Relaxed structures from a DFT study of Te on Si's site at the quadruple Shockley stacking fault (4,4) on (0001) in SiC (P63mc); 4H polytype

They can include metastable forms, forms that only their symmetry keeps from distorting, and reference structures, such as a clean host or a free molecule. Many lattices were held, and may come from another functional. Learned potentials proposed many of the starting structures, and made any amorphous part.

A periodic cell with the fault and a point defect at one site (144 C, 143 Si and 1 Te atoms), relaxed in r2SCAN:
288
Lattice="9.2277 -5.3276 0 0 10.6552 0 0 0 30.1986" pbc="T T T"
Si 9.226 -5.326 0.003
Si 4.612 -2.662 0.002
Si 7.688 -2.662 0.003
Si 3.074 0.002 0.003
Si 6.15 0.002 0.002
Si 9.225 0.002 0.003
Si 1.536 2.666 0.003
Si 4.612 2.666 0.003
Si 7.687 2.666 0.002
Si 3.073 5.329 0.002
Si 6.15 5.33 0.003
Si 1.536 7.993 0.003
C 9.224 -5.325 1.893
C 4.611 -2.661 1.892
C 7.686 -2.661 1.894
C 3.072 0.002 1.893
C 6.148 0.002 1.892
C 9.224 0.002 1.893
C 1.534 2.666 1.893
C 4.61 2.666 1.893
C 7.686 2.667 1.892
C 3.072 5.33 1.892
C 6.148 5.331 1.893
C 1.534 7.994 1.893
Si 6.148 -3.549 2.517
Si 9.224 -3.549 2.516
Si 1.534 -0.886 2.516
Si 4.61 -0.886 2.516
Si 7.685 -0.885 2.517
Si 3.072 1.779 2.516
Si 6.148 1.778 2.515
Si 9.223 1.779 2.515
Si 1.534 4.443 2.516
Si 4.609 4.443 2.515
Si 7.685 4.442 2.516
Si 3.073 7.106 2.515
C 6.146 -3.548 4.402
C 9.222 -3.549 4.4
C 1.533 -0.885 4.401
C 4.609 -0.885 4.4
C 7.683 -0.885 4.402
C 3.071 1.779 4.401
C 6.146 1.777 4.398
C 9.221 1.78 4.398
C 1.532 4.445 4.401
C 4.607 4.444 4.398
C 7.682 4.443 4.401
C 3.072 7.107 4.398
Si 7.683 -4.435 5.03
Si 3.072 -1.773 5.03
Si 6.146 -1.773 5.034
Si 9.22 -1.772 5.03
Si 1.532 0.891 5.029
Si 4.609 0.89 5.03
Si 7.684 0.892 5.032
Si 3.07 3.556 5.03
Si 6.141 3.552 5.026
Si 9.221 3.555 5.03
Si 1.532 6.224 5.026
Si 4.608 6.219 5.032
C 3.071 -1.772 6.92
C 6.144 -1.772 6.927
C 9.219 -1.771 6.921
C 1.531 0.892 6.92
C 4.608 0.889 6.92
C 7.682 0.893 6.924
C 6.133 3.55 6.912
C 3.065 3.558 6.92
C 9.216 3.558 6.92
C 1.53 6.232 6.913
C 4.605 6.219 6.924
C 7.68 6.22 6.921
Si 9.219 -3.547 7.541
Si 1.533 -0.886 7.538
Si 3.071 1.778 7.538
Si 6.142 1.778 7.548
Si 9.219 1.783 7.548
Si 4.602 4.443 7.548
Si 7.665 4.439 7.528
Si 1.526 4.461 7.528
Si 3.069 7.11 7.548
Si 4.606 -0.884 7.55
Si 7.682 -0.882 7.551
Si 6.143 7.106 7.551
C 9.225 -3.551 9.437
C 4.602 -0.882 9.44
C 7.681 -0.882 9.438
C 3.073 1.781 9.424
C 6.139 1.775 9.436
C 9.216 1.786 9.436
C 4.598 4.443 9.436
C 7.649 4.432 9.4
C 1.523 4.478 9.401
C 3.069 7.113 9.437
C 6.142 7.107 9.438
C 1.532 9.766 9.424
Si 1.552 2.71 9.987
Si 9.194 5.291 9.987
Si 4.607 -2.656 10.07
Si 7.678 -2.658 10.062
Si 3.061 0.008 10.053
Si 6.141 0.001 10.07
Si 9.215 0.013 10.063
Si 4.605 2.669 10.065
Si 7.674 2.665 10.063
Si 3.066 5.339 10.063
Si 6.134 5.331 10.063
Si 1.528 7.995 10.066
C 1.608 2.901 11.823
C 9.057 5.147 11.823
C 7.686 -2.662 11.943
C 4.611 -2.652 11.96
C 3.088 -0.009 11.953
C 6.139 -0.005 11.96
C 9.213 0.018 11.957
C 7.657 2.634 11.957
C 4.619 2.666 11.956
C 6.128 5.329 11.957
C 3.084 5.368 11.957
C 1.537 7.984 11.956
Si 6.148 -1.775 12.582
Si 9.212 -1.76 12.589
Si 4.618 0.898 12.598
Si 7.671 0.878 12.588
Si 9.202 3.468 12.573
Si 3.134 3.614 12.574
Si 6.15 3.552 12.589
Si 1.536 6.215 12.589
Si 4.612 6.235 12.587
Si 7.667 6.219 12.589
Si 3.068 8.868 12.598
Te 1.266 1.044 12.691
C 6.164 -1.784 14.477
C 4.631 0.882 14.486
C 7.698 0.881 14.477
C 3.086 3.541 14.473
C 6.161 3.545 14.479
C 0.02 3.554 14.484
C 1.547 6.209 14.479
C 4.624 6.21 14.477
C 7.697 6.195 14.484
C 0.013 8.874 14.473
C 3.089 8.866 14.486
C 1.615 0.842 14.744
Si 9.221 -3.549 15.132
Si 4.625 -0.896 15.117
Si 7.703 -0.892 15.114
Si 6.169 1.77 15.111
Si 1.55 4.438 15.118
Si 4.628 4.438 15.112
Si 7.697 4.429 15.117
Si 0.008 7.09 15.112
Si 3.089 7.09 15.111
Si 6.161 7.093 15.114
Si 3.143 1.782 15.177
Si 1.565 9.705 15.177
C 6.162 -3.557 17.008
C 4.621 -0.893 17.012
C 7.698 -0.895 17.008
C 0.002 1.774 17.027
C 3.104 1.785 17.05
C 6.165 1.769 17.007
C 1.551 4.431 17.012
C 4.626 4.436 17.007
C 7.703 4.431 17.012
C 0.008 7.093 17.007
C 3.087 7.094 17.007
C 1.543 9.737 17.05
Si 6.161 -1.782 17.635
Si 1.548 0.881 17.639
Si 4.633 0.882 17.649
Si 7.699 0.879 17.633
Si 0.008 3.547 17.64
Si 6.162 3.545 17.633
Si 1.548 6.208 17.633
Si 4.625 6.21 17.633
Si 7.697 6.21 17.64
Si 3.09 8.864 17.649
Si 3.091 3.557 17.652
Si 0.002 8.862 17.652
C 6.16 -1.781 19.522
C 1.546 0.883 19.526
C 4.625 0.881 19.53
C 7.697 0.882 19.521
C 0.008 3.55 19.525
C 6.158 3.546 19.521
C 3.084 3.553 19.532
C 1.545 6.212 19.521
C 4.622 6.211 19.521
C 7.695 6.209 19.525
C 0.002 8.871 19.532
C 3.087 8.872 19.53
Si 7.697 -2.669 20.148
Si 0.007 5.324 20.148
Si 6.158 5.322 20.148
Si 4.624 -2.669 20.151
Si 3.084 -0.005 20.151
Si 6.161 -0.006 20.151
Si 1.545 2.661 20.15
Si 4.621 2.66 20.151
Si 7.693 2.657 20.152
Si 3.083 5.327 20.152
Si 1.544 7.986 20.151
Si 0.006 10.65 20.15
C 4.62 -2.667 22.036
C 7.694 -2.667 22.034
C 0.004 -0.003 22.035
C 3.081 -0.003 22.036
C 6.157 -0.004 22.036
C 1.542 2.662 22.035
C 4.618 2.661 22.036
C 7.692 2.66 22.036
C 0.004 5.326 22.034
C 3.08 5.328 22.036
C 6.155 5.324 22.034
C 1.542 7.989 22.036
Si 6.156 -3.555 22.66
Si 1.542 -0.89 22.66
Si 4.618 -0.891 22.66
Si 7.695 -0.891 22.66
Si 0.004 1.773 22.659
Si 3.08 1.774 22.66
Si 6.155 1.773 22.661
Si 1.542 4.438 22.659
Si 4.617 4.438 22.66
Si 7.693 4.437 22.659
Si 0.003 7.101 22.66
Si 3.08 7.102 22.661
C 6.154 -3.553 24.544
C 1.539 -0.889 24.544
C 4.616 -0.889 24.544
C 7.692 -0.889 24.544
C 0.002 1.775 24.544
C 3.077 1.775 24.544
C 6.153 1.775 24.545
C 1.54 4.439 24.544
C 4.615 4.439 24.544
C 7.691 4.439 24.544
C 0.001 7.103 24.544
C 3.078 7.103 24.545
Si 7.691 -4.44 25.174
Si 3.077 -1.776 25.174
Si 6.153 -1.777 25.174
Si 1.539 0.888 25.174
Si 4.615 0.887 25.174
Si 7.691 0.887 25.174
Si 0.002 3.551 25.174
Si 3.077 3.551 25.174
Si 6.153 3.551 25.174
Si 1.539 6.215 25.174
Si 4.615 6.215 25.174
Si 0.001 8.879 25.174
C 7.69 -4.439 27.064
C 3.075 -1.775 27.064
C 6.152 -1.775 27.064
C 1.538 0.889 27.064
C 4.613 0.889 27.064
C 7.689 0.888 27.064
C 0 3.552 27.064
C 3.076 3.552 27.064
C 6.152 3.553 27.064
C 1.538 6.216 27.064
C 4.614 6.216 27.064
C 0 8.88 27.064
Si 6.151 -3.551 27.687
Si 1.537 -0.887 27.687
Si 4.613 -0.887 27.687
Si 7.689 -0.887 27.687
Si 0 1.777 27.687
Si 3.075 1.777 27.687
Si 6.151 1.777 27.687
Si 1.537 4.44 27.687
Si 4.613 4.441 27.687
Si 7.689 4.441 27.687
Si -0.001 7.104 27.687
Si 3.075 7.104 27.687
C 6.15 -3.55 29.571
C 9.226 -3.55 29.571
C 1.536 -0.886 29.571
C 4.612 -0.886 29.571
C 7.688 -0.887 29.571
C 3.074 1.778 29.571
C 6.15 1.778 29.571
C 9.226 1.777 29.571
C 1.536 4.441 29.571
C 4.612 4.441 29.571
C 7.688 4.442 29.571
C 3.074 7.105 29.571

A periodic cell with the fault and a point defect at one site (144 C, 143 Si and 1 Te atoms), relaxed in r2SCAN:
288
Lattice="9.2277 -5.3276 0 0 10.6552 0 0 0 30.1986" pbc="T T T"
Si 4.614 -2.665 0.01
Si 7.69 -2.665 0.01
Si 0 -0.001 0.009
Si 3.076 -0.001 0.01
Si 6.152 -0.001 0.01
Si 1.538 2.663 0.009
Si 4.614 2.663 0.01
Si 7.69 2.664 0.01
Si 0 5.327 0.01
Si 3.076 5.327 0.01
Si 6.152 5.327 0.01
Si 1.538 7.991 0.01
C 4.614 -2.664 1.901
C 7.69 -2.664 1.901
C 0 0 1.901
C 3.076 0 1.901
C 6.152 0 1.901
C 1.538 2.663 1.901
C 4.614 2.663 1.901
C 7.69 2.664 1.901
C 0 5.327 1.901
C 3.076 5.327 1.901
C 6.152 5.327 1.901
C 1.538 7.991 1.901
Si 6.152 -3.552 2.525
Si 1.538 -0.888 2.526
Si 4.614 -0.888 2.526
Si 7.69 -0.888 2.526
Si 0 1.776 2.526
Si 3.076 1.775 2.525
Si 6.152 1.776 2.525
Si 1.538 4.439 2.526
Si 4.614 4.439 2.526
Si 7.69 4.439 2.526
Si 0 7.103 2.526
Si 3.076 7.103 2.526
C 6.152 -3.552 4.411
C 1.538 -0.888 4.411
C 4.614 -0.888 4.411
C 7.69 -0.888 4.411
C 0 1.776 4.411
C 3.076 1.776 4.411
C 6.152 1.776 4.411
C 1.538 4.439 4.411
C 4.614 4.439 4.411
C 7.69 4.44 4.411
C 0 7.103 4.411
C 3.076 7.103 4.411
Si 7.69 -4.44 5.043
Si 3.076 -1.776 5.042
Si 6.152 -1.776 5.042
Si 1.538 0.888 5.042
Si 4.614 0.888 5.042
Si 7.69 0.888 5.042
Si 0 3.551 5.042
Si 3.076 3.552 5.042
Si 6.152 3.552 5.042
Si 1.538 6.215 5.042
Si 4.614 6.215 5.042
Si 0 8.879 5.043
C 7.69 -4.44 6.934
C 3.076 -1.776 6.934
C 6.152 -1.776 6.934
C 1.538 0.888 6.934
C 4.614 0.888 6.934
C 7.69 0.888 6.934
C 0 3.551 6.934
C 3.076 3.552 6.934
C 6.152 3.552 6.934
C 1.538 6.215 6.934
C 4.614 6.216 6.934
C 0 8.879 6.934
Si 6.152 -3.552 7.559
Si 1.538 -0.888 7.559
Si 4.614 -0.888 7.558
Si 7.69 -0.888 7.558
Si 0 1.775 7.559
Si 3.076 1.776 7.559
Si 6.152 1.776 7.558
Si 1.538 4.439 7.558
Si 4.614 4.44 7.558
Si 7.69 4.44 7.559
Si 0 7.103 7.559
Si 3.076 7.103 7.558
C 6.152 -3.552 9.444
C 1.538 -0.888 9.446
C 4.613 -0.888 9.444
C 7.69 -0.889 9.444
C 0 1.775 9.446
C 3.076 1.776 9.444
C 6.152 1.776 9.444
C 1.538 4.439 9.444
C 4.615 4.44 9.444
C 7.69 4.44 9.446
C 0 7.103 9.444
C 3.076 7.104 9.444
Si 4.614 -2.664 10.07
Si 7.69 -2.665 10.072
Si 0 0 10.074
Si 3.076 0 10.072
Si 6.152 0 10.07
Si 1.538 2.663 10.072
Si 4.614 2.664 10.07
Si 7.69 2.664 10.072
Si 0 5.327 10.07
Si 3.076 5.327 10.07
Si 6.152 5.328 10.072
Si 1.538 7.991 10.072
C 4.614 -2.664 11.956
C 7.69 -2.665 11.959
C 0.001 0 11.962
C 3.076 0 11.959
C 6.152 -0.001 11.955
C 1.539 2.663 11.959
C 4.614 2.663 11.956
C 7.691 2.663 11.959
C 0.001 5.327 11.956
C 3.077 5.327 11.955
C 6.153 5.327 11.959
C 1.538 7.991 11.959
Si 7.69 -4.44 12.588
Si 3.077 -1.777 12.583
Si 6.152 -1.775 12.582
Si 1.539 0.887 12.588
Si 4.616 0.887 12.582
Si 7.69 0.886 12.582
Si 0.001 3.552 12.583
Si 3.077 3.552 12.582
Si 6.152 3.551 12.583
Si 1.539 6.214 12.582
Si 4.613 6.215 12.582
Si 0 8.879 12.588
C 7.689 -4.44 14.478
C 3.077 -1.777 14.468
C 6.151 -1.774 14.467
C 1.54 0.888 14.478
C 4.618 0.887 14.467
C 7.689 0.884 14.467
C 0.001 3.552 14.468
C 3.078 3.554 14.467
C 6.152 3.551 14.468
C 1.54 6.212 14.467
C 4.612 6.215 14.467
C 0.001 8.877 14.478
Si 6.144 -3.548 15.097
Si 1.543 -0.891 15.106
Si 4.613 -0.887 15.101
Si 7.69 -0.891 15.101
Si 0.001 1.78 15.106
Si 3.085 1.78 15.097
Si 6.155 1.776 15.101
Si 1.539 4.437 15.101
Si 4.616 4.44 15.101
Si 7.686 4.436 15.106
Si 0.001 7.093 15.097
Si 3.075 7.103 15.101
C 6.136 -3.543 16.981
C 1.55 -0.896 17.003
C 4.611 -0.885 16.995
C 7.689 -0.894 16.995
C 0.001 1.788 17.003
C 3.093 1.784 16.981
C 6.158 1.776 16.995
C 1.541 4.434 16.995
C 4.618 4.443 16.995
C 7.679 4.432 17.003
C 0.001 7.083 16.981
C 3.071 7.104 16.995
Si 7.677 -4.432 17.6
Si 3.081 -1.779 17.624
Si 6.146 -1.771 17.618
Si 1.553 0.895 17.599
Si 4.623 0.89 17.618
Si 7.689 0.878 17.618
Si 6.149 3.549 17.624
Si 0.001 3.555 17.624
Si 3.084 3.556 17.618
Si 1.541 6.206 17.618
Si 4.606 6.218 17.618
Si 0.001 8.862 17.6
C 7.45 -4.3 19.502
C 3.068 -1.772 19.52
C 6.124 -1.748 19.505
C 7.68 0.848 19.505
C 4.653 0.898 19.505
C 1.778 1.025 19.502
C 0.001 3.541 19.52
C 3.106 3.578 19.505
C 6.163 3.556 19.52
C 1.55 6.175 19.505
C 4.576 6.225 19.505
C 0.003 8.6 19.502
Te 0 10.654 19.813
Si 4.613 -2.663 20.141
Si 6.152 -0.001 20.135
Si 4.618 2.664 20.141
Si 0.002 5.325 20.141
Si 3.077 5.326 20.135
Si 7.644 -2.594 20.165
Si 3.16 0.004 20.165
Si 7.654 2.587 20.165
Si 1.585 2.733 20.165
Si 6.069 5.333 20.165
Si 1.577 7.914 20.165
C 4.615 -2.665 22.03
C 7.686 -2.654 22.038
C 3.088 -0.003 22.037
C 6.153 -0.001 22.03
C 1.543 2.673 22.037
C 4.614 2.662 22.03
C 7.684 2.654 22.038
C 0.001 5.328 22.03
C 3.077 5.327 22.03
C 6.141 5.325 22.038
C 1.546 7.981 22.038
C 0 -0.001 22.051
Si 6.15 -3.552 22.655
Si 1.555 -0.898 22.653
Si 4.621 -0.894 22.665
Si 7.692 -0.881 22.665
Si 0.001 1.793 22.653
Si 3.079 1.776 22.655
Si 6.146 1.772 22.665
Si 1.538 4.446 22.665
Si 4.609 4.434 22.665
Si 7.675 4.429 22.654
Si 0.001 7.1 22.655
Si 3.084 7.1 22.665
C 6.153 -3.553 24.543
C 1.539 -0.889 24.539
C 4.617 -0.89 24.548
C 7.69 -0.886 24.548
C 0.001 1.776 24.539
C 3.076 1.775 24.543
C 6.15 1.774 24.548
C 1.538 4.442 24.548
C 4.612 4.437 24.548
C 7.689 4.438 24.539
C 0 7.103 24.543
C 3.079 7.101 24.548
Si 7.691 -4.441 25.172
Si 3.077 -1.777 25.175
Si 6.154 -1.777 25.178
Si 1.538 0.887 25.172
Si 4.613 0.886 25.178
Si 7.69 0.889 25.178
Si 0 3.552 25.175
Si 3.075 3.55 25.178
Si 6.151 3.55 25.175
Si 1.539 6.216 25.178
Si 4.616 6.214 25.178
Si 0.001 8.879 25.172
C 7.691 -4.441 27.064
C 3.076 -1.777 27.067
C 6.153 -1.777 27.069
C 1.538 0.887 27.064
C 4.613 0.887 27.069
C 7.69 0.888 27.069
C 0 3.551 27.067
C 3.075 3.55 27.069
C 6.152 3.551 27.067
C 1.538 6.216 27.069
C 4.615 6.214 27.069
C 0 8.879 27.064
Si 6.153 -3.553 27.692
Si 1.538 -0.889 27.69
Si 4.614 -0.889 27.692
Si 7.69 -0.888 27.692
Si 0 1.775 27.69
Si 3.075 1.775 27.692
Si 6.152 1.775 27.692
Si 1.538 4.439 27.692
Si 4.614 4.438 27.692
Si 7.69 4.439 27.69
Si 0 7.104 27.692
Si 3.077 7.103 27.692
C 6.152 -3.553 29.577
C 1.538 -0.888 29.576
C 4.614 -0.889 29.577
C 7.69 -0.889 29.577
C 0 1.775 29.576
C 3.076 1.775 29.577
C 6.152 1.775 29.577
C 1.538 4.439 29.577
C 4.614 4.439 29.577
C 7.69 4.439 29.576
C 0 7.103 29.577
C 3.076 7.103 29.577

A periodic cell with the fault and a point defect at one site (144 C, 143 Si and 1 Te atoms), relaxed in r2SCAN:
288
Lattice="9.2277 -5.3276 0 0 10.6552 0 0 0 30.1986" pbc="T T T"
Si 4.619 -2.661 0.015
Si 7.695 -2.661 0.014
Si 0.005 0.002 0.014
Si 3.082 0.002 0.015
Si 6.157 0.003 0.017
Si 1.544 2.666 0.015
Si 4.619 2.666 0.014
Si 7.695 2.666 0.014
Si 0.005 5.33 0.015
Si 3.082 5.329 0.017
Si 6.157 5.33 0.014
Si 1.543 7.993 0.014
C 4.617 -2.663 1.906
C 7.692 -2.663 1.905
C 0.003 0.001 1.905
C 3.079 0.001 1.905
C 6.155 0.001 1.907
C 1.541 2.665 1.905
C 4.617 2.665 1.905
C 7.693 2.665 1.905
C 0.003 5.328 1.906
C 3.079 5.329 1.907
C 6.154 5.329 1.905
C 1.541 7.992 1.905
Si 6.154 -3.551 2.528
Si 1.54 -0.887 2.528
Si 4.616 -0.887 2.528
Si 7.692 -0.887 2.528
Si 0.003 1.777 2.528
Si 3.079 1.777 2.528
Si 6.154 1.777 2.528
Si 1.541 4.44 2.528
Si 4.617 4.44 2.528
Si 7.692 4.441 2.527
Si 0.003 7.104 2.528
Si 3.078 7.104 2.528
C 6.152 -3.552 4.412
C 1.538 -0.888 4.412
C 4.614 -0.888 4.413
C 7.69 -0.888 4.413
C 0 1.776 4.412
C 3.076 1.776 4.412
C 6.152 1.776 4.413
C 1.538 4.439 4.413
C 4.614 4.44 4.413
C 7.69 4.44 4.412
C 0 7.103 4.412
C 3.076 7.103 4.413
Si 7.69 -4.44 5.042
Si 3.076 -1.776 5.042
Si 6.152 -1.776 5.042
Si 1.538 0.888 5.042
Si 4.614 0.888 5.042
Si 7.69 0.888 5.042
Si 0 3.551 5.042
Si 3.076 3.551 5.042
Si 6.152 3.552 5.042
Si 1.538 6.215 5.042
Si 4.614 6.215 5.042
Si 0 8.879 5.042
C 6.15 -1.777 6.933
C 9.226 -1.777 6.933
C 1.536 0.887 6.933
C 4.612 0.887 6.933
C 7.688 0.887 6.933
C 3.074 3.551 6.933
C 6.15 3.551 6.933
C 9.226 3.551 6.933
C 1.536 6.214 6.933
C 4.612 6.214 6.933
C 7.688 6.214 6.933
C 3.074 8.878 6.933
Si 9.226 -3.553 7.556
Si 4.612 -0.889 7.555
Si 7.688 -0.889 7.556
Si 3.074 1.775 7.556
Si 6.15 1.775 7.556
Si 9.226 1.775 7.556
Si 1.536 4.438 7.555
Si 4.612 4.438 7.556
Si 7.688 4.439 7.556
Si 3.074 7.102 7.556
Si 6.15 7.102 7.556
Si 1.536 9.766 7.556
C 9.225 -3.554 9.442
C 4.61 -0.891 9.44
C 7.686 -0.89 9.441
C 3.073 1.774 9.442
C 6.148 1.774 9.441
C 9.224 1.774 9.441
C 1.534 4.437 9.44
C 4.611 4.437 9.441
C 7.687 4.438 9.442
C 3.072 7.101 9.441
C 6.149 7.101 9.441
C 1.535 9.765 9.442
Si 7.686 -2.666 10.066
Si 3.073 -0.003 10.066
Si 6.147 -0.002 10.064
Si 9.224 -0.003 10.065
Si 1.534 2.662 10.066
Si 4.61 2.661 10.067
Si 7.686 2.661 10.066
Si 3.072 5.324 10.064
Si 6.148 5.325 10.066
Si 9.224 5.325 10.067
Si 1.534 7.989 10.066
Si 4.61 7.989 10.065
C 6.144 -0.003 11.948
C 3.07 5.322 11.948
C 7.685 -2.667 11.953
C 3.072 -0.004 11.953
C 9.222 -0.003 11.951
C 1.533 2.661 11.953
C 4.609 2.66 11.954
C 7.685 2.66 11.953
C 6.147 5.324 11.953
C 9.223 5.324 11.954
C 1.534 7.988 11.953
C 4.609 7.987 11.951
Si 6.145 -1.777 12.574
Si 9.223 -1.778 12.577
Si 1.534 0.885 12.575
Si 4.608 0.884 12.579
Si 7.681 0.882 12.572
Si 3.071 3.548 12.579
Si 6.146 3.548 12.578
Si 9.223 3.547 12.577
Si 1.534 6.21 12.574
Si 4.605 6.21 12.572
Si 7.684 6.212 12.577
Si 3.072 8.875 12.577
C 6.142 -1.776 14.457
C 9.221 -1.779 14.463
C 1.533 0.884 14.46
C 4.607 0.884 14.466
C 7.677 0.878 14.455
C 3.07 3.546 14.466
C 6.145 3.547 14.466
C 9.222 3.543 14.464
C 1.533 6.206 14.457
C 4.599 6.208 14.455
C 7.68 6.213 14.464
C 3.071 8.874 14.463
Si 9.224 -3.554 15.087
Si 4.606 -0.891 15.097
Si 7.68 -0.895 15.094
Si 3.069 1.771 15.097
Si 6.145 1.769 15.097
Si 9.218 1.754 15.076
Si 1.533 4.433 15.097
Si 4.606 4.436 15.097
Si 7.682 4.434 15.09
Si 3.066 7.098 15.094
Si 6.129 7.104 15.076
Si 1.535 9.764 15.087
C 9.223 -3.552 16.979
C 4.603 -0.888 16.989
C 7.679 -0.899 16.988
C 9.215 1.736 16.955
C 3.066 1.769 16.993
C 6.145 1.769 16.99
C 1.533 4.429 16.99
C 4.606 4.435 16.99
C 7.689 4.438 16.991
C 3.062 7.098 16.988
C 6.112 7.111 16.955
C 1.537 9.762 16.979
Si 7.657 -4.406 17.539
Si 0.014 8.833 17.539
Si 6.137 -1.777 17.615
Si 9.219 -1.78 17.617
Si 1.525 0.879 17.607
Si 4.605 0.885 17.621
Si 7.678 0.874 17.616
Si 3.07 3.544 17.621
Si 6.143 3.545 17.614
Si 1.53 6.202 17.615
Si 4.596 6.211 17.616
Si 3.07 8.872 17.617
C 7.519 -4.265 19.38
C 0.068 8.643 19.38
C 6.121 -1.749 19.507
C 1.554 0.896 19.503
C 4.604 0.891 19.51
C 7.676 0.867 19.507
C 3.075 3.539 19.51
C 6.148 3.548 19.494
C 0 3.556 19.506
C 1.547 6.173 19.507
C 4.59 6.213 19.507
C 3.08 8.875 19.506
Si 7.665 -2.583 20.127
Si 3.083 -0.012 20.149
Si 6.134 0.007 20.141
Si 7.673 2.643 20.142
Si 1.532 2.674 20.149
Si 4.611 2.661 20.135
Si 0 5.325 20.141
Si 3.074 5.306 20.141
Si 6.126 5.322 20.142
Si 1.597 7.927 20.127
Si 4.613 7.99 20.141
Te 8.964 5.174 20.25
C 4.624 -2.659 22.029
C 7.704 -2.66 22.026
C 3.097 0.004 22.035
C 6.161 0.005 22.029
C 1.553 2.678 22.035
C 4.628 2.67 22.028
C 7.711 2.659 22.034
C 0.011 5.331 22.029
C 3.086 5.331 22.029
C 6.159 5.346 22.034
C 1.55 8 22.026
C 0.082 0.046 22.297
Si 6.158 -3.544 22.663
Si 1.609 -0.895 22.725
Si 4.632 -0.886 22.658
Si 7.7 -0.875 22.661
Si 0.031 1.839 22.725
Si 3.088 1.781 22.661
Si 6.166 1.778 22.662
Si 4.624 4.449 22.662
Si 7.683 4.435 22.674
Si 1.55 4.452 22.658
Si 0.011 7.102 22.663
Si 3.094 7.104 22.661
C 6.164 -3.546 24.55
C 4.626 -0.886 24.549
C 7.699 -0.879 24.548
C 3.084 1.779 24.548
C 6.159 1.782 24.549
C 1.547 4.447 24.549
C 4.624 4.441 24.549
C 0.013 7.109 24.55
C 3.09 7.105 24.548
C 1.566 -0.9 24.59
C 0.005 1.804 24.59
C 7.692 4.439 24.567
Si 7.696 -4.434 25.19
Si 3.099 -1.782 25.201
Si 6.165 -1.771 25.182
Si 1.549 0.893 25.189
Si 4.623 0.891 25.18
Si 7.698 0.896 25.178
Si 0.007 3.572 25.201
Si 3.085 3.556 25.18
Si 6.157 3.554 25.189
Si 1.55 6.222 25.182
Si 4.626 6.217 25.177
Si 0.009 8.88 25.19
C 7.697 -4.436 27.08
C 3.092 -1.776 27.086
C 6.162 -1.772 27.074
C 1.547 0.892 27.079
C 4.621 0.89 27.073
C 7.697 0.893 27.072
C 0.009 3.564 27.086
C 3.083 3.555 27.073
C 6.157 3.553 27.079
C 1.548 6.221 27.074
C 4.623 6.218 27.072
C 0.008 8.882 27.08
Si 6.16 -3.548 27.698
Si 1.548 -0.886 27.7
Si 4.626 -0.885 27.702
Si 7.697 -0.881 27.701
Si 0.008 1.782 27.699
Si 3.084 1.779 27.698
Si 6.159 1.779 27.698
Si 1.548 4.446 27.702
Si 4.621 4.442 27.698
Si 7.696 4.442 27.7
Si 0.008 7.107 27.698
Si 3.087 7.104 27.701
C 6.157 -3.549 29.583
C 1.544 -0.886 29.584
C 4.621 -0.885 29.586
C 7.694 -0.884 29.585
C 0.006 1.779 29.584
C 3.082 1.779 29.583
C 6.157 1.777 29.583
C 1.545 4.443 29.586
C 4.619 4.442 29.583
C 7.695 4.442 29.584
C 0.006 7.105 29.583
C 3.082 7.104 29.585
